Relaxed structures: P3221 SiO2(01-11) on Pbcm CaNb2O4(011)

2 cells of SiO2(01-11) on 1 of CaNb2O4(011), with [2-1-10] along [100]; the film is strained by +3.6% and −3.3% in the plane and −0.6% along its normal. The learned potential PET-MAD placed the film on the substrate, for up to three pairs of terminations. DFT then relaxed up to 6 Å on each side of the interface, with the rest of the substrate held and the rest of the film rigid, and the same atoms of each slab alone.

The interface (18 Ca, 36 Nb, 144 O and 36 Si atoms), relaxed in r2SCAN+rVV10:
234
Lattice="5.0485 0 0 0 13.2335 0 0 0 57.6" pbc="T T F"
O 2.546 7.026 7.054
Nb 1.136 8.08 7.654
O 2.453 9.438 8.196
O 4.996 6.479 8.288
O 0.028 13.004 8.326
Ca 4.07 10.926 8.824
Ca 4.182 4.378 8.911
Nb 3.335 7.606 8.903
Nb 1.463 0.903 8.97
O 0.112 2.355 9.442
O 5.025 8.792 9.371
O 2.52 5.774 9.628
O 2.589 12.517 9.584
Nb 4.222 0.464 10.169
Nb 0.819 6.921 10.193
O 2.527 1.562 10.676
O 2.486 8.107 10.752
O 5.032 5.116 10.934
O 0.034 11.787 10.861
Ca 0.973 2.989 11.533
Nb 3.337 6.323 11.513
Ca 0.966 9.692 11.489
Nb 1.741 12.951 11.507
O 0.029 0.912 12.097
O 5.034 7.546 12.065
O 2.481 4.543 12.25
O 2.559 11.141 12.211
Nb 0.822 5.726 12.835
Nb 4.241 12.265 12.776
O 2.592 0.203 13.365
O 2.487 6.858 13.384
O 5.01 3.856 13.504
O 0.039 10.449 13.552
Ca 4.082 1.771 14.134
Nb 3.311 5.041 14.116
Ca 4.082 8.311 14.097
Nb 1.738 11.658 14.116
O 5.01 6.226 14.727
O 0.039 12.867 14.679
O 2.487 3.224 14.848
O 2.592 9.879 14.866
Nb 0.804 4.359 15.405
Nb 4.245 11.056 15.444
O 2.457 5.536 15.982
O 2.561 12.191 16.001
O 0.039 9.188 16.121
O 5.01 2.548 16.169
Ca 0.966 0.41 16.714
Nb 3.311 3.757 16.733
Nb 1.738 10.373 16.733
Ca 0.966 7.104 16.752
O 5.01 4.966 17.296
O 0.039 11.559 17.345
O 2.457 1.978 17.483
O 2.561 8.556 17.465
Nb 4.245 9.691 18.022
Nb 0.804 3.154 18.061
O 2.487 4.289 18.618
O 2.592 10.868 18.599
O 5.01 1.287 18.738
O 0.039 7.88 18.787
Nb 3.311 2.472 19.35
Ca 4.082 5.742 19.331
Nb 1.738 9.089 19.35
Ca 4.082 12.436 19.369
O 0.039 10.298 19.913
O 5.01 3.657 19.962
O 2.487 0.655 20.082
O 2.592 7.31 20.101
Nb 0.804 1.79 20.639
Nb 4.245 8.486 20.678
O 2.457 2.966 21.216
O 2.561 9.621 21.235
O 0.039 6.619 21.355
O 5.01 13.212 21.404
Ca 0.966 11.074 21.948
Nb 3.311 1.188 21.967
Ca 0.966 4.534 21.986
Nb 1.738 7.804 21.967
O 5.01 2.397 22.53
O 0.039 8.989 22.579
O 2.561 5.987 22.699
O 2.457 12.642 22.718
Nb 0.804 0.585 23.295
Nb 4.245 7.122 23.256
O 2.592 8.299 23.833
O 2.487 1.72 23.852
O 0.039 5.311 24.021
O 5.01 11.951 23.972
Ca 4.082 3.173 24.565
Nb 1.738 6.52 24.584
Ca 4.082 9.867 24.603
Nb 3.311 13.136 24.584
O 0.039 7.729 25.147
O 5.01 1.088 25.196
O 2.592 4.741 25.335
O 2.487 11.319 25.316
Nb 0.807 12.468 25.841
Nb 4.249 5.892 25.961
O 2.459 0.424 26.414
O 2.561 7.003 26.52
O 0.036 4.021 26.63
O 5.016 10.66 26.567
Nb 3.32 11.888 27.147
Ca 0.945 1.924 27.171
Nb 1.738 5.183 27.248
Ca 0.979 8.484 27.201
O 5.003 13.091 27.727
O 2.457 10.105 27.805
O 0.042 6.332 27.917
O 2.587 3.325 27.965
Nb 0.806 11.288 28.42
Nb 4.261 4.396 28.598
O 2.525 12.444 29.001
O 4.979 9.396 29.061
O 0.197 2.558 29.224
O 2.604 5.532 29.218
Nb 3.332 10.564 29.662
Nb 1.786 3.744 29.796
Ca 4.106 0.626 29.916
Ca 3.968 7.336 29.928
O 2.353 8.801 30.276
O 4.975 11.757 30.288
O 0.073 4.878 30.701
Nb 0.799 9.966 30.855
O 2.371 2.281 31.319
O 2.37 11.223 31.405
O 5.042 8.3 31.802
Si 4.957 4.624 32.304
O 0.804 0.594 32.642
Si 1.561 2.045 32.698
O 0.35 3.134 32.759
O 3.427 4.853 32.819
O 2.902 7.382 32.853
Si 2.719 11.221 32.952
O 0.914 5.652 33.056
Si 4.111 8.428 33.093
O 3.76 12.424 33.2
O 3.406 9.855 33.432
Si 2.432 5.977 33.462
O 1.23 11.401 33.607
Si 0.242 12.694 33.641
O 2.388 2.044 34.116
O 5.022 8.153 34.403
O 2.546 6.121 35.067
O 0.153 13.129 35.186
Si 2.499 2.079 35.743
Si 0.093 8.604 35.945
O 0.511 4.864 36.043
O 3.227 11.431 36.004
O 1.15 9.825 36.14
O 3.566 3.226 36.156
Si 1.568 6.036 36.347
Si 4.12 12.744 36.327
O 3.057 0.718 36.426
O 1.048 2.355 36.408
O 3.673 8.935 36.534
O 0.717 7.349 36.724
Si 5.035 3.528 36.754
Si 2.614 10.137 36.764
O 2.487 5.796 37.635
O 5.011 12.413 37.635
O 5.011 3.774 38.361
O 2.486 10.391 38.361
Si 2.533 6.08 39.227
Si 0.009 12.697 39.227
O 3.107 2.279 39.329
O 0.583 8.896 39.329
O 1.045 0.676 39.512
O 3.57 7.292 39.512
Si 4.075 3.527 39.649
Si 1.551 10.144 39.649
O 1.046 6.381 39.784
O 3.57 12.998 39.784
O 3.113 4.78 39.973
O 0.589 11.396 39.973
Si 2.532 0.975 40.071
Si 0.008 7.591 40.071
O 5.011 3.277 40.937
O 2.487 9.893 40.937
O 2.486 1.255 41.663
O 5.011 7.871 41.663
Si 0.009 3.561 42.529
Si 2.533 10.177 42.529
O 3.107 6.376 42.631
O 0.583 12.993 42.631
O 1.045 4.773 42.814
O 3.57 11.39 42.814
Si 1.551 1.008 42.952
Si 4.075 7.625 42.952
O 3.57 3.861 43.086
O 1.046 10.478 43.086
O 0.589 2.26 43.275
O 3.113 8.877 43.275
Si 2.532 5.072 43.373
Si 0.008 11.689 43.373
O 2.487 0.757 44.239
O 5.011 7.374 44.239
O 2.486 5.352 44.966
O 5.011 11.969 44.966
Si 2.575 1.077 45.813
O 0.497 3.907 45.77
Si 0.051 7.693 45.813
O 3.021 10.524 45.77
O 3.692 2.186 45.995
O 1.168 8.803 45.995
Si 1.562 5.01 46.221
Si 4.087 11.627 46.221
O 1.13 1.418 46.403
O 3.655 8.035 46.403
Si 0.049 2.619 46.657
Si 2.573 9.236 46.657
O 0.616 6.356 46.764
O 3.14 12.972 46.764
O 2.491 4.535 47.411
O 5.015 11.151 47.411
O 5.028 3.042 48.181
O 2.504 9.659 48.181
O 3.052 1.535 48.731
Si 0.267 6.61 48.654
O 0.528 8.152 48.731
Si 2.791 13.227 48.654
O 3.805 6.206 48.82
O 1.28 12.822 48.82
Si 2.729 5.004 48.967
Si 0.205 11.621 48.967
O 1.296 5.637 49.372
O 3.82 12.254 49.372
Si 4.173 2.515 49.537
Si 1.649 9.132 49.537
O 3.236 3.828 49.886
O 0.712 10.445 49.886
O 4.993 1.829 50.634
O 2.469 8.445 50.634

The strained slab of P3221 SiO2(01-11) alone (72 O and 36 Si atoms), relaxed in r2SCAN+rVV10:
108
Lattice="5.0485 0 0 0 13.2335 0 0 0 32" pbc="T T F"
O 4.722 9.545 6.741
O 1.024 3.216 6.779
O 0.56 0.716 7.499
O 3.183 7.326 7.47
O 3.695 4.792 7.63
Si 0.176 4.307 7.738
O 1.15 5.582 7.831
Si 4.082 8.66 7.803
Si 1.102 2.144 8.025
O 3.767 12.104 8.006
Si 2.694 5.983 8.155
O 1.289 11.538 8.429
Si 0.173 12.672 8.375
O 2.946 9.534 8.746
Si 2.769 11.079 8.7
O 0.133 3.126 8.925
O 2.377 1.843 9.019
O 0.011 8.193 9.087
O 2.692 6.114 9.795
O 0.046 13.163 9.923
Si 2.494 2.019 10.648
Si 0.145 8.564 10.616
O 3.191 11.387 10.581
O 0.578 4.854 10.812
O 1.162 9.832 10.912
O 3.542 3.173 11.043
Si 1.668 6.019 11.038
Si 4.114 12.748 11.104
O 3.002 0.629 11.348
O 1.051 2.282 11.306
O 3.776 8.93 11.348
O 0.826 7.348 11.399
Si 0.012 3.514 11.495
Si 2.633 10.028 11.522
O 2.517 5.782 12.373
O 5.041 12.398 12.373
O 5.041 3.76 13.1
O 2.516 10.376 13.1
Si 2.563 6.065 13.965
Si 0.039 12.682 13.965
O 3.137 2.264 14.067
O 0.613 8.881 14.067
O 1.075 0.661 14.25
O 3.6 7.278 14.25
Si 4.105 3.513 14.388
Si 1.581 10.13 14.388
O 1.076 6.366 14.522
O 3.6 12.983 14.522
O 3.143 4.765 14.711
O 0.619 11.382 14.711
Si 2.562 0.96 14.809
Si 0.038 7.577 14.809
O 5.041 3.262 15.675
O 2.517 9.879 15.675
O 2.516 1.24 16.402
O 5.041 7.857 16.402
Si 0.039 3.546 17.267
Si 2.563 10.163 17.267
O 3.137 6.362 17.369
O 0.613 12.979 17.369
O 1.075 4.758 17.552
O 3.6 11.375 17.552
Si 1.581 0.993 17.69
Si 4.105 7.61 17.69
O 3.6 3.847 17.825
O 1.076 10.463 17.825
O 0.619 2.246 18.013
O 3.143 8.862 18.013
Si 2.562 5.057 18.111
Si 0.038 11.674 18.111
O 2.517 0.743 18.977
O 5.041 7.359 18.977
O 2.516 5.337 19.704
O 5.041 11.954 19.704
O 0.527 3.892 20.508
O 3.051 10.509 20.508
Si 2.605 1.062 20.551
Si 0.081 7.679 20.551
O 3.722 2.172 20.734
O 1.198 8.788 20.734
Si 1.592 4.995 20.96
Si 4.117 11.612 20.96
O 1.16 1.403 21.142
O 3.684 8.02 21.142
Si 0.079 2.605 21.395
Si 2.603 9.222 21.395
O 0.646 6.341 21.503
O 3.17 12.958 21.503
O 2.521 4.52 22.15
O 5.045 11.137 22.15
O 0.009 3.028 22.919
O 2.534 9.644 22.919
Si 0.297 6.596 23.392
Si 2.821 13.212 23.392
O 3.082 1.52 23.469
O 0.558 8.137 23.469
O 3.835 6.191 23.558
O 1.31 12.808 23.558
Si 2.759 4.99 23.706
Si 0.235 11.607 23.706
O 1.325 5.623 24.11
O 3.85 12.239 24.11
Si 4.203 2.5 24.275
Si 1.679 9.117 24.275
O 3.266 3.814 24.624
O 0.742 10.431 24.624
O 5.023 1.814 25.372
O 2.498 8.431 25.372

The interface (18 Ca, 36 Nb, 144 O and 36 Si atoms), relaxed in r2SCAN+rVV10:
234
Lattice="5.0485 0 0 0 13.2335 0 0 0 56" pbc="T T F"
Nb 1.052 8.273 6.612
O 2.551 9.468 6.866
O 2.396 2.607 6.962
O 4.961 6.601 7.081
O 0.094 13.199 7.268
Ca 4.145 11.046 7.58
Nb 1.603 1.139 7.783
Ca 3.916 4.113 7.751
Nb 3.308 7.687 7.804
O 0.011 8.864 8.327
O 2.511 5.844 8.447
O 2.623 12.652 8.364
O 0.068 2.28 8.487
Nb 0.798 6.939 9.034
Nb 4.295 0.459 9.119
O 2.594 1.583 9.606
O 2.465 8.124 9.634
O 0.041 11.792 9.708
O 5.008 5.131 9.768
Nb 1.746 12.972 10.343
Ca 0.986 2.998 10.426
Nb 3.324 6.325 10.364
Ca 0.951 9.709 10.385
O 5.015 7.542 10.922
O 0.053 0.903 11.012
O 2.48 4.555 11.106
O 2.567 11.141 11.062
Nb 4.241 12.262 11.638
Nb 0.813 5.731 11.683
O 2.592 0.203 12.224
O 2.487 6.858 12.242
O 5.01 3.856 12.362
O 0.039 10.449 12.411
Ca 4.082 1.771 12.993
Nb 3.311 5.041 12.974
Ca 4.082 8.311 12.956
Nb 1.738 11.658 12.974
O 0.039 12.867 13.538
O 5.01 6.226 13.586
O 2.487 3.224 13.706
O 2.592 9.879 13.725
Nb 0.804 4.359 14.263
Nb 4.245 11.056 14.303
O 2.457 5.536 14.841
O 2.561 12.191 14.86
O 5.01 2.548 15.028
O 0.039 9.188 14.98
Ca 0.966 0.41 15.573
Nb 3.311 3.757 15.591
Ca 0.966 7.104 15.61
Nb 1.738 10.373 15.591
O 5.01 4.966 16.155
O 0.039 11.559 16.203
O 2.457 1.978 16.342
O 2.561 8.556 16.323
Nb 0.804 3.154 16.92
Nb 4.245 9.691 16.881
O 2.487 4.289 17.477
O 2.592 10.868 17.458
O 5.01 1.287 17.597
O 0.039 7.88 17.645
Nb 3.311 2.472 18.209
Ca 4.082 5.742 18.19
Nb 1.738 9.089 18.209
Ca 4.082 12.436 18.228
O 5.01 3.657 18.82
O 0.039 10.298 18.772
O 2.487 0.655 18.941
O 2.592 7.31 18.959
Nb 0.804 1.79 19.498
Nb 4.245 8.486 19.537
O 2.457 2.966 20.075
O 2.561 9.621 20.094
O 0.039 6.619 20.214
O 5.01 13.212 20.263
Nb 3.311 1.188 20.826
Ca 0.966 4.534 20.845
Nb 1.738 7.804 20.826
Ca 0.966 11.074 20.807
O 5.01 2.397 21.389
O 0.039 8.989 21.438
O 2.561 5.987 21.558
O 2.457 12.642 21.576
Nb 4.245 7.122 22.115
Nb 0.804 0.585 22.154
O 2.487 1.72 22.711
O 2.592 8.299 22.692
O 5.01 11.951 22.831
O 0.039 5.311 22.88
Ca 4.082 3.173 23.424
Nb 1.738 6.52 23.443
Nb 3.311 13.136 23.443
Ca 4.082 9.867 23.462
O 0.039 7.729 24.006
O 5.01 1.088 24.055
O 2.592 4.741 24.194
O 2.487 11.319 24.175
Nb 0.813 12.461 24.718
Nb 4.23 5.918 24.77
O 2.472 0.411 25.288
O 0.026 4.055 25.449
O 2.535 7.023 25.359
O 5.026 10.648 25.468
Ca 1.005 1.952 26.028
Nb 3.333 11.873 26.047
Nb 1.717 5.205 26.097
Ca 0.961 8.509 26.118
O 0.01 6.387 26.645
O 5.027 13.097 26.595
O 2.487 10.104 26.779
O 2.51 3.387 26.951
Nb 4.223 4.518 27.335
Nb 0.824 11.29 27.338
O 2.547 12.42 27.925
O 0.065 2.733 27.972
O 2.522 5.544 28.076
O 5.017 9.452 28.064
Ca 4.131 0.712 28.712
Nb 3.362 10.579 28.668
Nb 1.414 3.916 28.828
Ca 3.921 7.309 28.889
O 4.99 5.208 29.007
O 5.01 11.832 29.129
O 2.381 8.864 29.29
O 2.619 2.241 29.654
Nb 0.913 10.152 29.885
O 0.52 3.432 30.614
O 2.598 11.119 30.654
Si 2.567 1.741 31.208
O 1.45 0.578 31.433
O 3.759 7.155 31.371
O 3.969 0.929 31.458
O 1.988 5.393 31.462
Si 4.925 8.364 31.458
O 4.921 11.727 31.776
Si 1.217 4.034 31.91
Si 3.527 10.874 31.958
Si 0.114 0.069 32.148
Si 2.428 6.75 32.238
O 2.366 2.923 32.312
O 1.166 7.756 32.302
O 4.05 9.414 32.422
O 0.23 4.389 33.135
O 2.649 11.418 33.204
O 0.138 0.142 33.767
O 2.784 6.447 33.791
Si 0.14 4.253 34.74
O 2.072 1.472 34.815
O 4.535 8.079 34.838
Si 2.558 10.951 34.751
O 1.51 9.728 34.94
Si 1.048 0.268 35.105
O 4.163 3.041 35.055
Si 3.61 6.801 35.125
O 1.637 4.006 35.296
O 4.034 10.611 35.311
Si 2.653 2.772 35.548
O 4.603 5.57 35.459
Si 0.043 9.402 35.543
O 1.938 12.219 35.514
O 0.128 0.481 36.409
O 2.652 7.098 36.409
O 2.653 2.503 37.136
O 0.129 9.12 37.136
Si 0.082 0.198 38.001
Si 2.606 6.814 38.001
O 4.557 3.998 38.103
O 2.032 10.615 38.103
O 1.57 5.602 38.286
O 4.094 12.219 38.286
Si 3.588 2.75 38.424
Si 1.064 9.367 38.424
O 4.093 6.513 38.559
O 1.569 13.13 38.559
O 4.55 1.498 38.747
O 2.026 8.114 38.747
Si 0.083 5.303 38.845
Si 2.607 11.92 38.845
O 2.652 3.001 39.711
O 0.128 9.617 39.711
O 0.129 5.023 40.438
O 2.653 11.64 40.438
Si 2.606 2.717 41.303
Si 0.082 9.334 41.303
O 2.032 6.518 41.405
O 4.557 13.135 41.405
O 1.57 1.505 41.588
O 4.094 8.121 41.588
Si 1.064 5.27 41.726
Si 3.588 11.886 41.726
O 4.093 2.416 41.861
O 1.569 9.033 41.861
O 2.026 4.017 42.049
O 4.55 10.634 42.049
Si 0.083 1.206 42.147
Si 2.607 7.822 42.147
O 0.128 5.52 43.014
O 2.652 12.137 43.014
O 0.129 0.926 43.74
O 2.653 7.542 43.74
O 2.118 2.371 44.545
O 4.642 8.987 44.545
Si 0.04 5.201 44.587
Si 2.564 11.818 44.587
O 3.972 4.091 44.77
O 1.447 10.708 44.77
Si 1.052 1.268 44.996
Si 3.577 7.884 44.996
O 1.485 4.86 45.178
O 4.009 11.476 45.178
Si 2.566 3.658 45.431
Si 0.042 10.275 45.431
O 4.523 6.539 45.539
O 1.999 13.155 45.539
O 0.124 1.743 46.186
O 2.648 8.36 46.186
O 2.636 3.235 46.955
O 0.111 9.852 46.955
Si 4.872 6.284 47.428
Si 2.348 12.901 47.428
O 4.611 4.743 47.505
O 2.087 11.359 47.505
O 3.859 0.072 47.594
O 1.335 6.689 47.594
Si 4.934 1.273 47.742
Si 2.41 7.89 47.742
O 1.32 0.64 48.146
O 3.844 7.257 48.146
Si 3.491 3.762 48.311
Si 0.966 10.379 48.311
O 4.427 2.449 48.66
O 1.903 9.066 48.66
O 2.671 4.449 49.408
O 0.146 11.066 49.408

The interface (18 Ca, 36 Nb, 144 O and 36 Si atoms), relaxed in r2SCAN+rVV10:
234
Lattice="5.0485 0 0 0 13.2335 0 0 0 56" pbc="T T F"
Nb 4.106 1.458 6.552
O 2.727 2.743 6.88
O 2.933 9.247 6.904
O 0.102 13.082 7.214
O 4.852 6.518 7.329
Ca 4.219 10.898 7.68
Nb 1.803 0.999 7.79
Ca 4.03 4.421 7.831
Nb 3.43 7.769 7.882
O 0.068 2.232 8.282
O 2.456 5.955 8.458
O 4.973 8.839 8.596
O 2.637 12.461 8.551
Nb 4.286 0.411 9.142
Nb 0.741 6.956 9.144
O 2.596 1.554 9.649
O 2.418 8.133 9.65
O 0.065 11.79 9.806
O 4.994 5.129 9.853
Ca 0.961 2.989 10.4
Nb 3.298 6.341 10.436
Nb 1.765 12.951 10.428
Ca 0.959 9.71 10.474
O 0.058 0.911 11.04
O 5.005 7.534 11.026
O 2.461 4.544 11.168
O 2.582 11.137 11.163
Nb 4.25 12.267 11.717
Nb 0.806 5.721 11.761
O 2.592 0.203 12.299
O 2.487 6.858 12.317
O 5.01 3.856 12.437
O 0.039 10.449 12.486
Nb 3.311 5.041 13.049
Ca 4.082 8.311 13.03
Nb 1.738 11.658 13.049
Ca 4.082 1.771 13.068
O 0.039 12.867 13.612
O 5.01 6.226 13.661
O 2.487 3.224 13.781
O 2.592 9.879 13.8
Nb 0.804 4.359 14.338
Nb 4.245 11.056 14.377
O 2.457 5.536 14.916
O 2.561 12.191 14.934
O 5.01 2.548 15.103
O 0.039 9.188 15.054
Ca 0.966 0.41 15.648
Nb 3.311 3.757 15.666
Ca 0.966 7.104 15.685
Nb 1.738 10.373 15.666
O 5.01 4.966 16.23
O 0.039 11.559 16.278
O 2.457 1.978 16.417
O 2.561 8.556 16.398
Nb 0.804 3.154 16.995
Nb 4.245 9.691 16.955
O 2.592 10.868 17.533
O 2.487 4.289 17.552
O 5.01 1.287 17.672
O 0.039 7.88 17.72
Nb 3.311 2.472 18.284
Ca 4.082 5.742 18.265
Nb 1.738 9.089 18.284
Ca 4.082 12.436 18.302
O 0.039 10.298 18.847
O 5.01 3.657 18.895
O 2.487 0.655 19.015
O 2.592 7.31 19.034
Nb 0.804 1.79 19.572
Nb 4.245 8.486 19.612
O 2.457 2.966 20.15
O 2.561 9.621 20.169
O 0.039 6.619 20.289
O 5.01 13.212 20.337
Nb 3.311 1.188 20.901
Ca 0.966 4.534 20.92
Nb 1.738 7.804 20.901
Ca 0.966 11.074 20.882
O 5.01 2.397 21.464
O 0.039 8.989 21.512
O 2.561 5.987 21.633
O 2.457 12.642 21.651
Nb 0.804 0.585 22.229
Nb 4.245 7.122 22.19
O 2.487 1.72 22.786
O 2.592 8.299 22.767
O 5.01 11.951 22.906
O 0.039 5.311 22.955
Ca 4.082 3.173 23.499
Nb 1.738 6.52 23.518
Ca 4.082 9.867 23.537
Nb 3.311 13.136 23.518
O 5.01 1.088 24.13
O 0.039 7.729 24.081
O 2.487 11.319 24.25
O 2.592 4.741 24.268
Nb 4.241 5.923 24.834
Nb 0.805 12.453 24.804
O 2.456 0.375 25.414
O 2.559 7.064 25.386
O 0.039 4.053 25.494
O 5.003 10.647 25.56
Nb 1.733 5.251 26.13
Ca 0.976 8.488 26.129
Ca 0.964 1.989 26.161
Nb 3.295 11.814 26.161
O 0.031 6.44 26.723
O 4.993 13.033 26.669
O 2.534 3.435 26.86
O 2.436 10.052 27.035
Nb 4.236 4.573 27.381
Nb 0.768 11.241 27.459
O 2.596 5.756 27.997
O 4.932 9.404 28.011
O 2.525 12.223 28.128
O 0.047 2.794 28.17
Ca 4.01 0.681 28.734
Nb 1.699 3.968 28.768
Ca 4.187 7.298 28.876
Nb 3.555 10.523 28.861
O 4.987 11.882 29.111
O 0.03 5.197 29.161
O 2.683 2.301 29.452
O 2.456 8.744 29.662
Nb 4.163 3.561 30.015
O 4.534 9.971 30.612
O 2.471 4.553 30.731
Si 2.418 8.292 31.226
Si 0.242 1.683 31.44
O 3.613 7.141 31.361
O 1.334 0.46 31.465
O 3.119 11.957 31.505
O 1.071 7.505 31.645
O 0.099 5.048 31.813
Si 3.857 10.57 31.919
Si 1.525 4.235 32.007
O 3.931 1.117 32.239
Si 4.896 6.624 32.203
Si 2.679 0.091 32.277
O 2.69 9.473 32.315
O 1.06 2.752 32.443
O 4.839 10.89 33.156
O 2.362 4.793 33.277
O 4.804 6.66 33.811
O 2.364 13.058 33.852
Si 2.461 4.281 34.812
Si 4.903 10.804 34.763
O 0.505 1.406 34.871
O 2.939 8.027 34.87
O 3.515 3.059 34.978
Si 1.456 0.138 35.143
O 0.866 9.594 35.115
Si 3.947 6.817 35.175
O 3.403 10.565 35.326
O 0.984 3.933 35.358
O 0.46 12.131 35.44
Si 4.981 2.719 35.584
O 3.064 5.539 35.609
Si 2.38 9.34 35.596
O 2.376 0.426 36.455
O 4.9 7.043 36.455
O 4.9 2.448 37.181
O 2.376 9.065 37.181
Si 2.422 0.142 38.047
Si 4.946 6.759 38.047
O 2.996 3.943 38.149
O 0.472 10.56 38.149
O 0.934 5.547 38.332
O 3.459 12.164 38.332
Si 3.964 2.695 38.469
Si 1.44 9.312 38.469
O 3.459 6.458 38.604
O 0.935 13.075 38.604
O 3.002 1.443 38.793
O 0.478 8.059 38.793
Si 2.421 5.248 38.891
Si 4.945 11.865 38.891
O 4.9 2.946 39.757
O 2.376 9.562 39.757
O 2.376 4.968 40.484
O 4.9 11.585 40.484
Si 4.946 2.662 41.349
Si 2.422 9.279 41.349
O 0.472 6.463 41.451
O 2.996 13.079 41.451
O 0.934 1.45 41.634
O 3.459 8.066 41.634
Si 1.44 5.215 41.772
Si 3.964 11.831 41.772
O 3.459 2.361 41.906
O 0.935 8.978 41.906
O 0.478 3.962 42.095
O 3.002 10.579 42.095
Si 2.421 1.151 42.193
Si 4.945 7.767 42.193
O 2.376 5.465 43.059
O 4.9 12.082 43.059
O 2.376 0.871 43.786
O 4.9 7.487 43.786
O 0.386 2.316 44.59
Si 2.464 5.146 44.633
O 2.91 8.932 44.59
Si 4.989 11.763 44.633
O 3.581 4.036 44.815
O 1.057 10.653 44.815
Si 1.452 1.212 45.041
Si 3.976 7.829 45.041
O 1.019 4.804 45.223
O 3.544 11.421 45.223
Si 4.986 3.603 45.477
Si 2.462 10.22 45.477
O 3.029 6.484 45.584
O 0.505 13.1 45.584
O 2.38 1.688 46.231
O 4.904 8.305 46.231
O 4.917 3.18 47.001
O 2.393 9.797 47.001
Si 2.68 6.229 47.474
Si 0.156 12.846 47.474
O 3.694 0.017 47.64
O 2.941 4.688 47.551
O 1.169 6.633 47.64
O 0.417 11.304 47.551
Si 2.618 1.218 47.787
Si 0.094 7.835 47.787
O 1.185 0.585 48.192
O 3.709 7.202 48.192
Si 4.062 3.707 48.357
Si 1.538 10.324 48.357
O 3.125 2.394 48.706
O 0.601 9.011 48.706
O 4.882 4.394 49.454
O 2.358 11.011 49.454
